Relaxed surfaces of ZnAl3Cu2RhPd (P4/nmm)

Miller indices refer to the conventional cell with roughly a = 4.3 Å, c = 11.6 Å. A slab's termination, or an adsorbate's site, needn't be the most stable one. Unless it was free, the lattice is the bulk crystal's, which may come from another functional.

A (100) slab (12 Al, 8 Cu, 4 Pd, 4 Rh and 4 Zn atoms), relaxed in RPBE:
32
Lattice="4.3601 0 0 0 11.7559 0 0 0 20.8801" pbc="T T F"
Cu 0 1.448 7.042
Al 2.18 5.911 7.109
Al 2.18 8.829 7.088
Cu 0 10.24 7.068
Zn 2.18 11.738 7.113
Al 2.18 2.832 7.201
Pd 0 4.369 7.2
Rh 0 7.383 7.289
Zn 0 0.001 9.153
Al 0 2.867 9.245
Al 0 5.871 9.295
Al 0 8.873 9.272
Rh 2.18 4.343 9.413
Pd 2.18 7.394 9.424
Cu 2.18 1.437 9.538
Cu 2.18 10.344 9.509
Cu 0 10.319 11.343
Cu 0 1.412 11.371
Pd 0 4.362 11.456
Rh 0 7.413 11.467
Al 2.18 2.883 11.608
Al 2.18 5.885 11.585
Al 2.18 8.889 11.635
Zn 2.18 -0.001 11.727
Rh 2.18 4.373 13.591
Pd 2.18 7.387 13.68
Al 0 8.924 13.68
Zn 0 0.017 13.767
Cu 2.18 1.516 13.812
Al 0 2.927 13.792
Al 0 5.845 13.771
Cu 2.18 10.308 13.838

A (100) slab with H added as an adsorbate (24 Al, 16 Cu, 1 H, 8 Pd, 8 Rh and 8 Zn atoms), relaxed in RPBE with the first 32 atoms held:
65
Lattice="8.7202 0 0 0 11.7559 0 0 0 20.8801" pbc="T T F"
Cu 0 1.448 5.792
Cu 4.36 1.448 5.792
Al 2.18 8.829 5.838
Al 6.54 8.829 5.838
Cu 0 10.24 5.818
Cu 4.36 10.24 5.818
Al 2.18 5.911 5.859
Al 6.54 5.911 5.859
Zn 2.18 11.738 5.863
Zn 6.54 11.738 5.863
Al 2.18 2.832 5.951
Al 6.54 2.832 5.951
Pd 0 4.369 5.95
Pd 4.36 4.369 5.95
Rh 0 7.383 6.039
Rh 4.36 7.383 6.039
Zn 0 0.001 7.903
Zn 4.36 0.001 7.903
Al 0 2.867 7.995
Al 4.36 2.867 7.995
Al 0 5.871 8.045
Al 4.36 5.871 8.045
Al 0 8.873 8.022
Al 4.36 8.873 8.022
Rh 2.18 4.343 8.163
Rh 6.54 4.343 8.163
Pd 2.18 7.394 8.174
Pd 6.54 7.394 8.174
Cu 2.18 1.437 8.288
Cu 6.54 1.437 8.288
Cu 2.18 10.344 8.259
Cu 6.54 10.344 8.259
Cu 0.001 1.417 10.129
Cu 4.359 1.42 10.13
Cu 0.002 10.311 10.105
Cu 4.357 10.312 10.105
Pd 0.011 4.361 10.22
Pd 4.349 4.365 10.217
Rh 0.004 7.406 10.242
Rh 4.354 7.402 10.238
Al 6.54 2.883 10.341
Al 2.179 5.89 10.301
Al 6.541 5.884 10.316
Al 2.182 2.884 10.356
Al 2.179 8.884 10.378
Al 6.538 8.892 10.369
Zn 2.179 -0.001 10.491
Zn 6.54 11.752 10.463
Rh 6.53 4.365 12.325
Rh 2.148 4.448 12.368
Pd 2.145 7.377 12.45
Pd 6.528 7.402 12.421
Al 4.355 8.914 12.426
Al 8.706 8.92 12.436
Zn 0.004 0.028 12.502
Zn 4.345 0.026 12.502
Cu 6.536 1.526 12.538
Al 4.354 2.932 12.525
Al 8.714 2.938 12.542
Al 4.423 5.849 12.469
Al 8.651 5.848 12.481
Cu 2.173 1.559 12.563
Cu 2.175 10.271 12.595
Cu 6.531 10.304 12.573
H 2.716 5.779 13.441
